Relaxed point defects in ZrTiS6 (Pm)

Each is one defect in a periodic cell, named by the atoms that it adds and removes. Nearby atoms may have rearranged, and its site needn't be the most stable one. Unless it was free, the lattice is the bulk crystal's, which may come from another functional.

S in place of one Ti atom (S37Ti5Zr6, charge -2), loosely relaxed in r2SCAN+rVV10:
48
Lattice="3.9913 0 8.822 10.1585 0 -0.0653 0 10.5704 0" pbc="T T T"
Zr 5.114 0.001 -0.003
Zr 0.042 3.521 0.032
Zr 5.106 3.511 0.003
Zr 5.097 7.04 0.022
Zr 0.047 10.561 0.031
S 9.165 1.753 1.548
S 1.085 5.332 1.531
S 1.096 8.753 1.525
S 4.087 1.753 1.649
S 6.141 1.754 1.61
S 6.16 5.28 1.606
S 9.193 5.299 1.571
S 6.173 8.801 1.596
S 9.205 8.777 1.594
S 1.059 1.759 1.706
S 4.103 5.278 1.662
S 4.117 8.811 1.666
S 10.549 4.037 4.336
S 10.56 10.028 4.324
S 2.354 7.029 4.582
S 7.523 7.04 4.589
S 2.235 0.172 4.742
S 2.233 3.33 4.74
S 5.542 3.504 4.671
S 7.57 3.515 4.656
S 5.504 7.03 4.679
S 10.519 7.034 4.749
S 5.546 10.554 4.669
S 7.574 10.566 4.658
S 11.932 1.747 6.05
Ti 6.556 5.267 6.115
Ti 11.584 5.269 6.109
Ti 6.555 8.801 6.116
Ti 11.595 8.794 6.095
Ti 6.622 1.75 6.203
S 3.997 5.265 6.93
S 3.999 8.818 6.926
S 8.967 1.753 7.013
S 9.06 5.283 6.967
S 9.067 8.791 6.966
S 4.356 1.758 7.095
S 6.558 3.599 7.933
S 11.628 3.607 7.884
S 6.55 7.039 7.879
S 11.607 7.043 7.87
S 6.568 10.477 7.931
S 11.634 10.471 7.874
Zr 3.988 7.047 8.776

S in place of one Ti atom (S37Ti5Zr6, charge +3, atomic moments summing to 0.6 μB), loosely relaxed in r2SCAN+rVV10:
48
Lattice="3.9913 0 8.822 10.1585 0 -0.0653 0 10.5704 0" pbc="T T T"
Zr 0.122 0.031 0.039
Zr 0.103 3.484 0.037
Zr 5.109 7.061 -0.029
Zr 5.069 3.559 0.108
Zr 5.079 10.561 0.107
S 9.215 8.689 1.434
S 9.22 5.253 1.526
S 1.106 5.442 1.515
S 9.276 1.71 1.634
S 1.168 1.832 1.618
S 6.177 5.345 1.595
S 4.067 8.777 1.626
S 6.13 8.798 1.634
S 4.093 1.764 1.712
S 6.148 1.786 1.651
S 4.121 5.341 1.679
S 11.088 9.092 2.136
S 10.659 10.174 3.985
S 2.377 3.806 4.381
S 10.598 3.646 4.53
S 7.507 0.045 4.648
S 7.503 3.446 4.643
S 5.486 3.559 4.63
S 7.525 7.036 4.601
S 10.544 6.952 4.605
S 2.404 7.053 4.589
S 5.482 10.549 4.602
S 5.506 7.043 4.657
S 2.332 10.473 4.774
Ti 11.584 5.297 6
Ti 11.579 8.7 6.008
Ti 6.37 1.749 6.08
Ti 6.548 5.276 6.089
Ti 6.539 8.814 6.066
S 11.409 1.762 6.828
S 3.96 5.157 6.845
S 9.087 5.26 6.942
S 4.011 8.852 6.925
S 9.121 8.879 6.908
S 3.945 1.754 6.972
S 9.239 1.769 7.008
S 6.589 3.478 7.85
S 11.63 7.047 7.833
S 6.581 0.022 7.866
S 6.561 7.082 7.873
S 11.629 0.029 8.011
S 11.619 3.489 8.013
Zr 4.033 6.894 8.578

S in place of one Ti atom (S37Ti5Zr6, charge +1, atomic moments summing to 0.6 μB), loosely relaxed in r2SCAN+rVV10:
48
Lattice="3.9913 0 8.822 10.1585 0 -0.0653 0 10.5704 0" pbc="T T T"
Zr 5.057 0.004 -0.027
Zr 5.078 7.034 0.001
Zr 0.06 3.567 0.107
Zr 10.14 10.526 0.061
S 6.18 5.223 1.498
S 4.055 1.746 1.619
S 1.067 1.754 1.648
S 6.107 1.753 1.556
S 9.168 1.785 1.639
S 4.129 5.232 1.633
S 1.113 5.327 1.593
S 9.215 5.306 1.638
S 1.082 8.759 1.602
S 4.071 8.804 1.622
S 6.126 8.807 1.568
S 9.182 8.755 1.636
S 10.602 3.902 4.469
S 10.572 10.299 4.527
S 5.502 0.021 4.647
S 5.53 3.509 4.624
S 7.555 3.527 4.596
S 7.49 7.031 4.597
S 2.412 7.052 4.584
S 10.561 7.141 4.64
S 2.364 10.49 4.642
S 7.521 10.532 4.585
S 5.471 7.051 4.659
S 2.375 3.499 4.799
Ti 11.584 5.396 6.033
Ti 6.643 1.758 6.061
Ti 6.522 5.283 6.088
Ti 6.509 8.801 6.101
Ti 11.624 8.804 6.116
S 12.077 1.959 6.478
S 9.042 1.725 6.878
S 9.058 5.282 6.922
S 9.042 8.794 6.939
S 3.944 1.735 7.03
S 3.988 5.256 6.953
S 3.98 8.826 6.976
S 6.472 0.036 7.854
S 6.508 3.492 7.85
S 11.657 3.522 7.873
S 6.529 7.041 7.87
S 11.61 7.033 7.882
S 11.626 10.516 7.944
Zr 9.039 3.459 8.754
Zr 4 7.035 8.819

S in place of one Ti atom (S37Ti5Zr6, charge -1, atomic moments summing to 0.7 μB), loosely relaxed in r2SCAN+rVV10:
48
Lattice="3.9913 0 8.822 10.1585 0 -0.0653 0 10.5704 0" pbc="T T T"
Zr 5.082 0.006 -0.015
Zr 0.022 3.53 0.032
Zr 5.078 3.505 -0.009
Zr 5.089 7.043 0.014
Zr 0.026 10.555 0.027
S 1.086 5.311 1.544
S 1.104 8.772 1.523
S 1.065 1.755 1.64
S 4.077 1.755 1.646
S 6.13 1.753 1.584
S 9.168 1.753 1.564
S 4.097 5.279 1.65
S 6.152 5.271 1.583
S 9.193 5.29 1.573
S 6.173 8.808 1.568
S 9.213 8.79 1.588
S 4.119 8.811 1.662
S 10.602 3.938 4.397
S 10.612 10.113 4.383
S 2.379 7.037 4.585
S 7.515 7.035 4.594
S 5.541 3.513 4.66
S 7.568 3.511 4.65
S 5.496 7.037 4.693
S 10.54 7.03 4.747
S 5.543 10.56 4.664
S 7.571 10.56 4.651
S 2.331 0.132 4.791
S 2.334 3.375 4.791
Ti 6.546 5.27 6.116
Ti 11.606 5.281 6.089
Ti 6.548 8.799 6.116
Ti 11.613 8.781 6.078
S 11.938 1.745 6.211
Ti 6.599 1.751 6.159
S 3.994 5.274 6.947
S 3.994 8.804 6.945
S 4.209 1.756 7.021
S 8.969 1.753 6.987
S 9.054 5.281 6.962
S 9.057 8.795 6.96
S 6.536 3.555 7.911
S 11.627 3.55 7.874
S 6.545 7.039 7.882
S 11.614 7.042 7.87
S 6.541 10.523 7.908
S 11.63 10.531 7.863
Zr 3.995 7.04 8.802
